Relaxed structures from a DFT study of a Si vacancy near the interface of HfO2 on Si(001)

They can include metastable forms and reference structures, such as a clean host or a free molecule. Learned potentials proposed many of the starting structures, and made any amorphous part.

A periodic cell (H8Hf78O180Si207, charge -1, net moment 1 μB), relaxed in HSE06:
473
Lattice="10.8885 10.8885 0 -10.8885 10.8885 0 -0.3885 -0.5417 31.6355" pbc="T T T"
O 1.312 9.346 0.178
O 1.311 20.236 0.195
O 1.157 4.13 0.305
O 1.158 15.027 0.324
Si -3.276 8.395 0.405
Si 7.623 8.4 0.415
Si 0.147 10.48 0.397
Si -5.545 10.719 0.449
Si 0.147 21.372 0.413
Si 5.366 10.735 0.456
Si 2.383 3.075 0.556
Si 2.38 13.966 0.579
Si -0.043 5.188 0.651
Si 2.376 8.225 0.714
Si -5.081 15.867 0.732
Si 5.813 15.861 0.742
Si -0.046 16.079 0.675
Si 2.369 19.11 0.732
Si -3.475 14.075 0.772
Si 7.418 14.071 0.788
Si 1.213 1.318 1.694
Si -1.582 9.49 1.702
Si 9.311 9.49 1.718
Si 1.206 12.2 1.694
Si -1.606 4.043 1.944
Si 3.948 4.111 1.937
Si -4.221 6.803 1.911
Si 6.667 6.802 1.907
Si -6.984 9.513 1.904
Si 3.91 9.517 1.889
Si -4.385 12.232 1.872
Si 6.513 12.232 1.896
Si -1.616 14.924 1.949
Si 1.112 6.748 1.976
Si 3.948 15 1.956
Si 1.109 17.636 2
Si -2.902 10.873 3.132
Si 7.994 10.87 3.149
Si -0.186 2.611 3.162
Si 5.252 8.129 3.245
Si -0.289 8.156 3.212
Si -8.368 10.912 3.201
Si 2.522 10.906 3.195
Si -0.195 13.492 3.164
Si -0.291 19.047 3.231
Si 2.557 5.444 3.287
Si -2.868 5.48 3.314
Si -5.634 8.13 3.253
Si -5.706 13.555 3.304
Si 5.187 13.555 3.32
Si 2.553 16.331 3.309
Si -2.876 16.365 3.315
Si 1.163 4.02 4.548
Si -4.252 9.523 4.549
Si 1.126 9.524 4.534
Si 6.633 9.512 4.55
Si 1.126 20.42 4.542
Si 3.878 6.81 4.639
Si -1.568 12.197 4.564
Si 9.332 12.201 4.565
Si 1.147 14.901 4.558
Si -4.298 14.958 4.593
Si 6.601 14.961 4.597
Si -1.536 6.814 4.673
Si -7.05 12.216 4.651
Si 3.836 12.207 4.653
Si -1.548 17.697 4.677
Si 3.881 17.704 4.651
Si -0.163 5.402 5.946
Si 2.48 8.168 5.94
Si -0.224 10.849 5.942
Si 5.252 10.84 5.941
Si -5.633 10.855 5.941
Si -2.929 13.58 5.929
Si 7.974 13.582 5.928
Si 2.483 19.069 5.947
Si 2.487 2.702 5.981
Si 5.228 5.417 5.975
Si -2.934 8.176 5.967
Si 7.943 8.165 5.975
Si 10.67 10.857 5.951
Si 2.48 13.581 5.98
Si -0.185 16.285 5.958
Si 5.239 16.311 5.976
Si 1.125 1.34 7.317
Si -1.552 4.056 7.288
Si 3.857 4.063 7.341
Si -4.286 6.803 7.311
Si 1.167 6.774 7.327
Si 6.583 6.792 7.319
Si -7.018 9.519 7.3
Si -1.571 9.508 7.338
Si 3.869 9.493 7.299
Si 9.314 9.504 7.329
Si -4.296 12.232 7.316
Si 1.12 12.213 7.315
Si 6.605 12.217 7.297
Si -1.59 14.946 7.306
Si 3.862 14.945 7.322
Si 1.162 17.662 7.315
Si -2.906 5.434 8.634
Si 2.504 10.85 8.649
Si -0.217 2.707 8.678
Si 2.508 5.418 8.721
Si -5.67 8.148 8.659
Si -0.217 8.126 8.686
Si 5.201 8.121 8.681
Si -8.381 10.881 8.657
Si -2.939 10.874 8.69
Si 7.95 10.86 8.686
Si -5.671 13.58 8.698
Si -0.225 13.596 8.661
Si 5.234 13.572 8.661
Si -2.967 16.306 8.675
Si 2.523 16.316 8.695
Si -0.22 19.01 8.673
Si -1.571 1.342 10.024
Si -4.271 4.076 9.969
Si -6.987 6.784 10.046
Si -9.724 9.495 9.996
Si -4.33 9.508 10.033
Si 1.169 9.484 10.027
Si 6.559 9.485 10.027
Si 3.851 12.203 10.013
Si -1.579 12.259 10.028
Si 1.143 14.94 10.032
Si -1.586 17.639 10.031
Si 1.131 4.052 10.075
Si -1.561 6.751 10.053
Si 3.873 6.769 10.087
Si -7.068 12.243 10.061
Si -4.357 14.985 10.069
Si -0.177 -0.024 11.346
Si -2.913 2.756 11.337
Si -0.176 10.899 11.34
Si -5.609 5.402 11.374
Si -2.98 8.103 11.36
Si 2.502 8.12 11.43
Si 7.885 8.069 11.367
Si -8.358 8.159 11.372
Si 5.185 10.841 11.389
Si -5.709 10.87 11.394
Si 2.512 13.575 11.385
Si -2.931 13.652 11.369
Si -0.203 16.302 11.406
Si 2.447 2.678 11.475
Si -0.218 5.399 11.462
Si 5.121 5.372 11.53
Si -1.595 9.533 12.581
Si 9.302 9.473 12.575
Si 6.553 12.305 12.607
Si -4.384 12.352 12.647
Si 3.915 14.92 12.711
Si 1.214 17.655 12.719
Si 1.048 1.349 12.835
Si -1.529 3.971 12.811
Si -4.281 6.729 12.802
Si 1.192 6.738 12.825
Si 6.558 6.719 12.823
Si -7.046 9.502 12.8
Si 3.85 9.472 12.806
Si 1.163 12.23 12.779
Si -1.56 14.957 12.797
Si 3.651 4.068 12.968
Si 7.957 10.926 13.797
Si -2.96 10.965 13.809
Si -0.247 8.199 13.934
Si -0.227 19.035 13.942
Si -5.69 8.088 14.13
Si 5.261 13.59 14.111
Si 2.626 16.299 14.083
Si -2.884 5.355 14.162
Si 5.179 8.069 14.176
Si -8.411 10.885 14.171
Si 2.526 10.89 14.172
Si -5.703 13.618 14.161
Si -0.152 13.626 14.164
Si -2.924 16.27 14.207
Si -0.054 2.854 14.293
Si 2.281 5.392 14.56
Si -4.202 9.566 15.149
Si 6.647 9.595 15.129
Si -1.635 1.348 15.204
Si -1.674 12.221 15.288
Si -1.377 6.732 15.359
Si -9.795 9.42 15.406
Si 1.107 9.456 15.388
Si -1.441 17.664 15.403
Si 3.956 12.206 15.541
Si 1.293 14.987 15.509
Si -4.287 4.026 15.567
Si -6.978 6.717 15.619
Si -6.949 12.169 15.554
Si -4.321 14.927 15.602
Si 3.912 6.744 15.723
Si -2.725 8.318 16.412
Si 8.097 8.372 16.411
Si 0.566 5.888 16.463
Si -0.563 10.619 16.533
Si 10.299 10.631 16.504
Si 1.969 18.509 16.63
Si 2.038 7.76 16.703
Si -5.336 10.858 16.739
Si 5.55 10.887 16.728
Si 7.699 13.162 16.709
Si 0.319 16.76 16.704
Si -3.233 13.189 16.765
Si 3.016 3.033 16.943
Si 2.915 13.863 16.873
Si 5.157 16.083 17.073
Si 5.194 5.232 17.165
O -1.694 9.493 17.179
O 9.159 9.514 17.174
O -3.866 7.657 17.321
O 6.982 7.689 17.333
O -4.27 11.999 17.302
O 6.629 12.014 17.285
O 4.039 14.91 17.555
O -6.714 14.88 17.719
H -2.493 2.829 17.896
O 0.197 5.17 17.88
O -0.268 0.413 17.98
O -5.866 9.886 17.967
O 5.011 9.929 17.963
O -0.285 11.326 17.999
H -2.541 13.728 17.962
H 2.176 18.932 18.033
H 2.087 8.25 18.098
O -0.027 16.307 18.215
O -8.446 13.234 18.317
O 2.367 13.22 18.273
O -5.118 5.746 18.492
O 5.823 5.783 18.575
Hf -4.877 7.996 19.009
Hf 6.014 8.01 19.054
Hf 9.266 10.22 19.272
Hf -1.645 10.254 19.281
Hf 1.045 1.366 19.405
O -3.146 8.996 19.399
O 7.763 8.968 19.423
Hf 1.014 12.295 19.445
O -9.176 10.28 19.522
O 1.702 10.32 19.536
O -6.943 7.881 19.569
O 3.94 7.9 19.568
O -0.25 2.822 19.72
Hf -0.659 4.852 19.73
Hf -7.171 9.987 19.712
Hf 3.705 10.009 19.689
O -2.148 6.182 19.767
O 8.114 11.768 19.843
O -0.295 13.733 19.788
O -2.782 11.8 19.891
O -6.527 11.942 19.95
O 4.349 11.963 19.95
O -2.284 17.041 19.872
O 6.004 13.903 20.023
Hf -0.753 15.748 19.968
O -4.887 13.897 20.077
Hf -6.922 14.055 20.162
Hf 3.97 14.074 20.181
O -0.735 8.773 20.253
O -0.735 19.636 20.291
Hf -4 4.96 20.397
O -2.3 3.807 20.486
O 2.51 4.564 20.454
O 2.515 15.464 20.483
Hf -4.03 15.852 20.47
O -5.37 9.72 20.632
O 5.519 9.737 20.606
O -0.37 0.387 20.741
O -4.277 7.083 20.676
Hf 6.281 11.801 20.745
O -2.356 14.668 20.669
O 6.553 7.144 20.78
O -0.376 11.275 20.767
Hf -4.614 11.791 20.793
O 4.837 5.07 21.049
O -8.788 12.852 21.037
O 2.112 12.878 21.049
O 4.858 15.947 21.02
Hf 3.365 6.62 21.116
Hf -2.434 7.848 21.126
Hf 3.371 17.498 21.13
Hf -2.461 18.743 21.181
Hf -1.636 2.055 21.273
O 0.325 5.257 21.414
Hf -1.65 12.9 21.387
O 1.531 7.64 21.536
Hf -10.011 9.573 21.46
Hf 0.879 9.584 21.455
O 0.375 16.166 21.544
O -7.925 10.072 21.63
O 2.968 10.087 21.623
O 1.551 18.534 21.586
O -3.243 9.914 21.881
O 7.649 9.879 21.896
O 7.383 12.846 22.124
Hf 1.659 3.803 22.223
O -3.543 12.82 22.214
O -6.85 13.782 22.219
O 4.066 13.787 22.218
O -6.401 7.652 22.298
O 4.428 7.679 22.318
Hf 1.697 14.697 22.274
O -3.938 4.944 22.441
O -1.736 6.346 22.39
O -1.729 17.229 22.435
O -0.221 2.812 22.52
O -3.981 15.811 22.519
O 5.302 11.388 22.62
O -0.186 13.71 22.558
Hf -5.154 9.117 22.749
Hf 5.734 9.103 22.733
O -5.632 11.371 22.652
Hf -7.68 11.769 22.72
Hf 3.254 11.776 22.708
O -0.705 8.715 22.779
O -0.693 19.613 22.834
O 3.033 5.444 22.899
Hf 0.168 6.741 22.93
O 3.076 16.322 22.93
Hf 0.185 17.648 23.006
O -3.444 7.965 23.213
O -9.815 10.634 23.249
Hf -5.882 15.419 23.208
Hf 5.072 15.415 23.189
O 7.441 7.959 23.264
O 1.079 10.608 23.274
O -1.607 11.648 23.391
O 9.21 11.654 23.439
O 2.036 2.261 23.64
Hf 8.638 9.745 23.723
Hf -2.239 9.758 23.688
O 2.075 13.135 23.661
O 0.861 5.04 23.998
Hf -3.023 6.014 23.989
Hf 6.859 12.382 24.044
Hf -3.04 16.89 24.028
Hf 0.211 1.476 24.058
Hf -4.113 12.371 24.11
Hf 0.25 12.363 24.083
O 0.896 15.928 24.064
O 1.638 7.734 24.303
O 6.078 14.138 24.32
O -4.181 10.35 24.41
O 6.687 10.365 24.42
O -4.975 14.109 24.42
O 1.659 18.604 24.354
O -5.117 5.985 24.491
O 5.743 5.987 24.517
O -7.577 10.637 24.485
O 3.348 10.644 24.453
O -5.892 8.582 24.747
O 5.002 8.592 24.739
O -0.935 6.649 24.801
O -0.934 17.532 24.849
Hf 2.613 6.009 24.908
Hf 2.648 16.858 24.946
O 3.658 4.262 25.056
O 3.716 15.114 25.09
O -2.325 4.421 25.204
Hf 1.696 9.587 25.223
O -2.326 15.298 25.231
Hf -9.22 9.577 25.253
O 0.263 2.855 25.515
O 0.269 13.741 25.543
O -5.737 12.193 25.623
O 5.159 12.259 25.57
Hf -0.362 4.794 25.735
O -2.001 9.61 25.684
O 8.866 9.598 25.712
O -3.205 7.047 25.82
O -10.15 11.291 25.77
O 0.786 11.298 25.792
O -2.893 12.399 25.768
O 8.001 12.391 25.778
Hf -0.35 15.687 25.774
Hf -6.105 10.252 25.895
Hf 4.838 10.296 25.851
O -3.223 17.918 25.855
Hf -5.177 7.242 26.085
Hf 5.687 7.259 26.092
Hf -6.478 13.899 26.346
Hf 4.378 13.864 26.433
O 1.42 5.654 26.503
O -7.197 6.819 26.482
O 3.661 6.835 26.458
Hf -1.435 7.77 26.535
O 1.444 16.536 26.55
Hf -1.461 18.653 26.574
O 0.384 8.715 26.696
O 3.103 9.502 26.744
O 0.354 19.608 26.724
Hf -3.073 3.279 26.84
O -7.829 9.482 26.778
O -4.939 4.153 26.902
Hf -3.059 14.165 26.876
O -4.927 15.047 26.907
O -4.647 9.172 27.042
O 6.245 9.196 27.04
Hf 0.506 1.82 27.334
O 2.545 2.682 27.32
O -1.089 3.38 27.336
Hf -2.847 10.732 27.305
Hf 8.036 10.757 27.313
Hf 0.507 12.709 27.362
O 2.522 13.578 27.366
O -1.081 14.273 27.367
O -0.964 5.986 27.485
O -0.963 16.874 27.516
O -1.035 11.37 27.85
O -1.037 0.488 27.858
O 4.531 11.224 27.922
O -6.364 11.169 27.951
O -3.743 12.565 28.04
O 7.141 12.589 28.041
Hf 2.338 6.638 28.08
O -4.752 6.711 28.107
O 6.115 6.723 28.117
Hf 2.37 17.546 28.115
O -1.94 8.892 28.187
O 8.922 8.891 28.22
O -9.434 11.098 28.542
O 1.462 11.098 28.549
O 3.693 5.265 28.643
O -3.039 4.321 28.725
Hf -0.039 9.711 28.68
Hf 3.154 9.922 28.741
O -3.049 15.207 28.746
O 3.7 16.161 28.683
Hf -0.054 20.607 28.694
Hf -7.756 9.921 28.803
O -6.13 13.813 28.789
O 4.749 13.827 28.79
Hf -5.013 4.865 28.889
Hf -5.027 15.76 28.889
Hf -0.775 4.616 28.999
O 1.679 8.443 28.953
O -9.235 8.451 28.988
Hf -0.765 15.514 29.033
O 0.559 2.967 29.062
Hf 2.535 3.596 29.141
O 0.552 13.862 29.098
O 1.227 5.344 29.158
O -6.514 8.417 29.236
Hf -4.537 8.459 29.171
Hf 6.392 8.475 29.173
O -3.93 10.409 29.177
O 6.963 10.435 29.181
Hf 2.521 14.506 29.183
O 1.232 16.25 29.19
O 4.422 8.486 29.267
Hf -5.223 12.028 29.272
Hf 5.668 12.041 29.282
O -3.427 7.373 30.515
O 7.478 7.379 30.526
O -0.658 10.231 30.506
O 10.228 10.238 30.524
O -6.446 10.854 30.654
O 4.486 10.905 30.677
O -5.503 4.839 30.811
O -8.132 13.332 30.761
O 2.76 13.345 30.787
O -5.53 15.744 30.805
O -1.101 5.101 30.895
H -3.645 13.187 30.931
H 7.24 13.184 30.945
O -1.105 16.001 30.922
H 2.638 7.005 31.195
H 2.632 17.887 31.215
O -4.821 9.027 31.618
O 6.095 9.046 31.632

A periodic cell (H8Hf78O180Si207, charge -2), relaxed in HSE06:
473
Lattice="10.8885 10.8885 0 -10.8885 10.8885 0 -0.3885 -0.5417 31.6355" pbc="T T T"
O 1.303 9.338 0.181
O 1.3 20.229 0.191
O 1.15 4.123 0.304
O 1.15 15.021 0.326
Si -3.285 8.391 0.405
Si 7.618 8.397 0.415
Si 0.142 10.476 0.399
Si -5.555 10.716 0.448
Si 0.143 21.37 0.413
Si 5.361 10.732 0.457
Si 2.379 3.071 0.555
Si 2.376 13.963 0.58
Si -0.047 5.183 0.652
Si 2.369 8.219 0.717
Si -5.086 15.864 0.735
Si 5.807 15.857 0.742
Si -0.052 16.075 0.677
Si 2.36 19.106 0.732
Si -3.483 14.071 0.774
Si 7.411 14.066 0.79
Si 1.209 1.313 1.697
Si -1.59 9.485 1.702
Si 9.306 9.487 1.718
Si 1.202 12.195 1.696
Si -1.612 4.037 1.946
Si 3.942 4.106 1.939
Si -4.228 6.798 1.913
Si 6.662 6.798 1.909
Si -6.993 9.509 1.904
Si 3.905 9.512 1.89
Si -4.393 12.226 1.873
Si 6.508 12.226 1.899
Si -1.623 14.92 1.95
Si 1.107 6.741 1.98
Si 3.942 14.995 1.96
Si 1.101 17.633 2.002
Si -2.911 10.867 3.134
Si -0.192 2.604 3.166
Si -0.296 8.149 3.215
Si 5.245 8.122 3.248
Si -8.375 10.906 3.206
Si 2.517 10.899 3.198
Si 7.988 10.862 3.153
Si -0.202 13.486 3.166
Si -0.299 19.042 3.234
Si 2.551 5.436 3.291
Si -2.874 5.473 3.317
Si -5.643 8.124 3.255
Si -5.714 13.549 3.307
Si 5.181 13.548 3.322
Si 2.543 16.327 3.31
Si -2.883 16.359 3.318
Si 1.12 9.516 4.537
Si 1.119 20.413 4.547
Si 1.157 4.013 4.553
Si 3.872 6.803 4.644
Si -4.261 9.516 4.552
Si 6.628 9.504 4.555
Si -1.576 12.191 4.566
Si 9.327 12.192 4.569
Si 1.137 14.898 4.561
Si -4.306 14.952 4.598
Si 6.595 14.952 4.601
Si -1.542 6.806 4.676
Si -7.057 12.21 4.656
Si 3.832 12.198 4.657
Si -1.556 17.692 4.682
Si 3.87 17.697 4.653
Si 2.473 8.158 5.946
Si -5.641 10.848 5.948
Si -0.231 10.843 5.942
Si 5.246 10.828 5.948
Si -2.938 13.573 5.934
Si 7.97 13.572 5.934
Si 2.481 2.694 5.988
Si -0.168 5.393 5.953
Si 5.219 5.408 5.982
Si -2.942 8.168 5.968
Si 7.933 8.154 5.984
Si 10.663 10.849 5.959
Si 2.475 13.578 5.977
Si -0.199 16.276 5.966
Si 5.229 16.301 5.976
Si 2.474 19.061 5.954
Si 1.118 1.333 7.326
Si -1.556 4.044 7.295
Si -4.297 6.791 7.307
Si 1.161 6.763 7.337
Si 6.57 6.783 7.332
Si -7.027 9.511 7.308
Si -1.577 9.5 7.337
Si 3.863 9.48 7.307
Si 9.306 9.493 7.336
Si -4.304 12.226 7.324
Si 1.115 12.212 7.308
Si 6.6 12.203 7.303
Si -1.608 14.94 7.319
Si 3.859 14.931 7.329
Si 1.153 17.65 7.322
Si 3.848 4.056 7.351
Si -2.916 5.426 8.63
Si 2.495 10.85 8.64
Si -0.217 2.701 8.693
Si 2.501 5.407 8.737
Si -5.673 8.137 8.66
Si -0.225 8.122 8.687
Si 5.183 8.099 8.701
Si 7.942 10.845 8.698
Si -8.388 10.873 8.668
Si -2.944 10.865 8.692
Si -5.681 13.571 8.708
Si -0.231 13.588 8.661
Si 5.231 13.556 8.672
Si -2.995 16.291 8.698
Si 2.517 16.304 8.699
Si -0.232 18.994 8.682
Si -1.574 1.329 10.03
Si -4.267 4.06 9.973
Si -1.568 6.735 10.043
Si -6.988 6.769 10.048
Si -9.731 9.478 10.002
Si -4.331 9.495 10.035
Si 1.17 9.485 10.014
Si 6.547 9.468 10.037
Si 3.847 12.181 10.019
Si -1.583 12.252 10.028
Si 1.137 14.927 10.036
Si -1.601 17.624 10.043
Si 1.118 4.053 10.098
Si 3.843 6.764 10.121
Si -7.075 12.236 10.075
Si -4.398 14.979 10.106
Si -0.18 10.886 11.332
Si -0.189 -0.048 11.353
Si -2.907 2.743 11.352
Si -5.606 5.388 11.375
Si 7.863 8.044 11.383
Si -8.358 8.145 11.376
Si -2.973 8.093 11.356
Si 2.43 8.095 11.441
Si 5.169 10.81 11.408
Si -5.708 10.857 11.396
Si -2.937 13.643 11.369
Si 2.509 13.559 11.386
Si -0.212 16.286 11.412
Si 2.444 2.673 11.496
Si -0.198 5.448 11.47
Si 5.055 5.346 11.592
Si -1.572 9.505 12.584
Si 9.284 9.452 12.582
Si -4.361 12.321 12.648
Si 6.545 12.286 12.609
Si 3.914 14.906 12.709
Si 1.21 17.641 12.719
Si 1.064 1.309 12.829
Si -1.508 3.989 12.794
Si -4.271 6.713 12.797
Si 6.534 6.687 12.841
Si 3.823 9.418 12.809
Si -7.041 9.485 12.802
Si 1.166 12.207 12.778
Si -1.566 14.939 12.805
Si 1.279 6.638 12.89
Si 3.609 4.004 13.082
Si -2.938 10.934 13.796
Si 7.934 10.899 13.81
Si -0.196 8.147 13.879
Si -0.231 19.021 13.942
Si -5.678 8.073 14.125
Si 5.258 13.577 14.113
Si 2.625 16.285 14.081
Si -2.87 5.346 14.163
Si 5.117 7.98 14.206
Si -8.386 10.871 14.186
Si 2.525 10.864 14.175
Si -5.673 13.55 14.17
Si -0.149 13.604 14.161
Si -2.937 16.243 14.221
Si -0.032 2.836 14.258
Si 2.336 4.804 15.108
Si -4.178 9.541 15.143
Si 6.607 9.541 15.126
Si -1.632 1.345 15.192
Si -1.349 6.726 15.336
Si -1.664 12.192 15.284
Si -9.795 9.41 15.401
Si 1.107 9.419 15.373
Si -1.447 17.647 15.399
Si 3.953 12.189 15.541
Si 1.293 14.97 15.505
Si -4.285 4.019 15.561
Si -6.978 6.709 15.61
Si -6.926 12.141 15.594
Si -4.328 14.893 15.622
Si 3.884 6.602 15.797
Si -2.703 8.291 16.4
Si 8.093 8.356 16.41
Si 0.548 5.866 16.497
Si -0.549 10.591 16.529
Si 10.294 10.623 16.488
Si 1.968 18.497 16.623
Si 2.027 7.724 16.7
Si -5.31 10.829 16.727
Si 5.552 10.868 16.724
Si 7.7 13.153 16.699
Si 0.32 16.75 16.693
Si 3.061 3.105 16.812
Si -3.216 13.16 16.763
Si 2.919 13.853 16.871
Si 5.156 16.077 17.066
Si 5.214 5.194 17.234
O -1.684 9.473 17.184
O 9.15 9.512 17.162
O -3.843 7.63 17.315
O -4.239 11.96 17.311
O 6.641 11.992 17.269
O 7.005 7.669 17.36
O 4.041 14.903 17.557
O -6.675 14.812 17.807
H -2.499 2.818 17.891
O 0.118 5.217 17.939
O -0.287 0.419 17.963
O -5.834 9.849 17.963
O 5.023 9.922 17.976
O -0.281 11.31 17.998
H -2.514 13.692 17.958
H 2.174 18.915 18.029
O 2.22 2.448 18.071
H 2.095 8.252 18.084
O -0.021 16.303 18.209
O 2.375 13.222 18.282
O -5.132 5.75 18.49
O -5.011 16.636 18.63
Hf -4.878 7.999 18.977
Hf 6.027 8.01 19.064
Hf 1.051 1.427 19.322
Hf -1.652 10.249 19.277
Hf 9.266 10.241 19.258
O -3.158 8.999 19.391
O 7.766 8.983 19.433
Hf 1.011 12.29 19.437
O -9.159 10.338 19.483
O 1.704 10.319 19.543
O -6.945 7.908 19.569
O 3.954 7.899 19.577
O -0.275 2.84 19.723
Hf -7.161 10.022 19.681
Hf 3.708 10.007 19.689
Hf -0.697 4.869 19.752
O -2.205 6.185 19.781
O 8.104 11.776 19.842
O -0.29 13.734 19.785
O -2.784 11.803 19.896
O -6.53 11.995 19.864
O -2.257 17.061 19.888
O 4.341 11.965 19.953
O 5.986 13.912 20.025
Hf -0.736 15.755 19.964
O -4.865 13.916 20.106
Hf -6.9 14.112 20.141
Hf 3.954 14.078 20.167
O -0.751 8.775 20.269
O -0.724 19.657 20.271
O 2.532 4.621 20.441
Hf -4.02 4.976 20.391
O -2.332 3.808 20.494
O 2.504 15.47 20.477
Hf -4.004 15.876 20.488
O 5.518 9.747 20.617
O -5.377 9.779 20.637
O -0.363 0.407 20.713
O -4.314 7.113 20.682
Hf 6.274 11.814 20.746
O -2.34 14.681 20.67
O 6.574 7.163 20.802
O -0.377 11.277 20.765
Hf -4.624 11.846 20.769
O 2.126 2.035 20.958
O 2.105 12.88 21.048
O 4.844 15.966 21.02
O 4.854 5.089 21.064
Hf 3.363 6.633 21.118
Hf -2.466 7.859 21.13
Hf 3.371 17.529 21.125
Hf -2.44 18.767 21.186
Hf -1.635 2.06 21.261
O 0.328 5.272 21.419
Hf -10.01 9.613 21.427
Hf -1.642 12.906 21.382
O 1.532 7.651 21.541
Hf 0.879 9.594 21.457
O 0.38 16.185 21.547
O -7.931 10.12 21.598
O 2.97 10.088 21.626
O 1.549 18.565 21.578
O -3.222 9.89 21.875
O 7.65 9.892 21.904
O 7.38 12.853 22.125
Hf 1.664 3.822 22.195
O -3.531 12.829 22.214
O -6.841 13.801 22.209
O 4.051 13.804 22.212
O -6.421 7.693 22.301
O 4.434 7.682 22.33
Hf 1.701 14.709 22.272
O -3.95 4.963 22.441
O -1.736 6.363 22.392
O -1.726 17.245 22.447
O -0.218 2.825 22.506
O -3.971 15.817 22.54
O -5.631 11.407 22.638
O 5.296 11.404 22.624
O -0.183 13.722 22.558
Hf -5.149 9.142 22.731
Hf 5.737 9.107 22.733
Hf -7.673 11.794 22.705
Hf 3.247 11.784 22.702
O -0.686 8.732 22.808
O -0.702 19.63 22.814
O 3.032 5.451 22.901
Hf 0.168 6.755 22.933
O 3.073 16.343 22.927
Hf 0.19 17.671 23
O -3.452 7.969 23.223
O -9.818 10.65 23.235
Hf -5.88 15.431 23.21
Hf 5.062 15.428 23.181
O 7.446 7.975 23.281
O 1.091 10.631 23.269
O -1.601 11.654 23.393
O 9.214 11.669 23.438
O 2.032 2.28 23.608
Hf -2.234 9.764 23.689
Hf 8.638 9.76 23.725
O 2.078 13.148 23.664
Hf 0.211 1.494 24.043
O 0.86 5.055 24.001
Hf -3.029 6.023 23.988
Hf 6.85 12.395 24.04
Hf -3.036 16.907 24.034
Hf -4.109 12.385 24.105
Hf 0.254 12.377 24.081
O 0.896 15.945 24.066
O 1.643 7.744 24.309
O 6.063 14.148 24.317
O -4.184 10.365 24.389
O 6.684 10.38 24.424
O -4.977 14.119 24.427
O 1.658 18.621 24.351
O -5.126 5.995 24.491
O 5.743 5.998 24.525
O -7.573 10.657 24.468
O 3.348 10.655 24.457
O -5.891 8.597 24.746
O 5.003 8.602 24.746
O -0.937 6.66 24.805
Hf 2.612 6.015 24.908
Hf 2.647 16.875 24.943
O -0.929 17.55 24.853
O 3.658 4.268 25.058
O 3.708 15.129 25.089
O -2.326 4.427 25.203
Hf -9.219 9.597 25.241
Hf 1.697 9.598 25.221
O -2.322 15.311 25.238
O 0.268 2.868 25.507
O 0.271 13.754 25.544
O -5.733 12.202 25.624
O 5.155 12.271 25.575
Hf -0.363 4.806 25.732
O -2.017 9.616 25.689
O 8.862 9.608 25.715
O -3.208 7.048 25.825
O -10.148 11.308 25.759
O 0.783 11.309 25.791
O -2.894 12.408 25.769
O 7.996 12.401 25.777
Hf -0.346 15.702 25.774
Hf -6.106 10.262 25.888
Hf 4.838 10.306 25.851
O -3.222 17.925 25.868
Hf -5.179 7.255 26.08
Hf 5.687 7.269 26.096
Hf -6.473 13.908 26.344
Hf 4.376 13.879 26.428
O 1.419 5.662 26.507
O -7.198 6.835 26.483
O 3.661 6.84 26.462
Hf -1.439 7.778 26.536
O 1.447 16.551 26.552
Hf -1.458 18.665 26.575
O 0.376 8.729 26.694
O 3.101 9.51 26.744
O 0.354 19.63 26.716
Hf -3.072 3.285 26.839
O -7.832 9.503 26.768
O -4.937 4.16 26.903
Hf -3.056 14.173 26.877
O -4.924 15.055 26.911
O -4.649 9.185 27.041
O 6.245 9.205 27.047
Hf 0.507 1.831 27.325
O 2.548 2.689 27.317
O -1.087 3.388 27.332
Hf -2.85 10.738 27.31
Hf 8.035 10.764 27.314
Hf 0.507 12.718 27.361
O 2.523 13.585 27.365
O -1.079 14.282 27.369
O -0.965 5.995 27.488
O -0.958 16.885 27.52
O -1.036 0.499 27.852
O 4.532 11.227 27.926
O -1.036 11.379 27.851
O -6.362 11.178 27.951
O -3.744 12.572 28.044
O 7.142 12.595 28.045
Hf 2.34 6.643 28.083
O -4.753 6.718 28.105
O 6.111 6.731 28.123
Hf 2.377 17.556 28.117
O -1.943 8.9 28.19
O 8.926 8.903 28.222
O -9.432 11.11 28.536
O 1.461 11.106 28.549
O 3.694 5.269 28.646
O -3.037 4.327 28.725
Hf -0.04 9.718 28.678
Hf 3.152 9.929 28.741
O -3.047 15.215 28.747
O 3.704 16.166 28.68
Hf -0.053 20.62 28.69
Hf -7.757 9.933 28.797
O -6.129 13.819 28.793
O 4.749 13.833 28.79
Hf -5.011 4.872 28.89
Hf -5.025 15.767 28.893
Hf -0.773 4.622 28.998
O 1.676 8.449 28.951
O -9.236 8.462 28.982
Hf -0.761 15.522 29.033
O 0.56 2.973 29.057
Hf 2.536 3.599 29.141
O 0.555 13.87 29.097
O 1.229 5.349 29.16
O -6.524 8.417 29.223
Hf -4.544 8.464 29.171
Hf 6.385 8.482 29.178
O -3.933 10.413 29.182
O 6.963 10.441 29.186
Hf 2.525 14.511 29.183
O 1.238 16.257 29.193
O 4.415 8.487 29.267
Hf -5.223 12.035 29.276
Hf 5.668 12.047 29.285
O -3.437 7.371 30.512
O 7.474 7.378 30.525
O -0.657 10.232 30.507
O 10.23 10.247 30.523
O -6.454 10.85 30.65
O 4.483 10.907 30.678
O -5.505 4.837 30.811
O -8.135 13.332 30.759
O 2.757 13.348 30.787
O -5.531 15.743 30.808
O -1.103 5.099 30.895
H -3.654 13.184 30.931
H 7.231 13.18 30.946
O -1.106 16.001 30.922
H 2.63 7 31.197
H 2.625 17.884 31.216
O -4.832 9.023 31.614
O 6.088 9.042 31.628
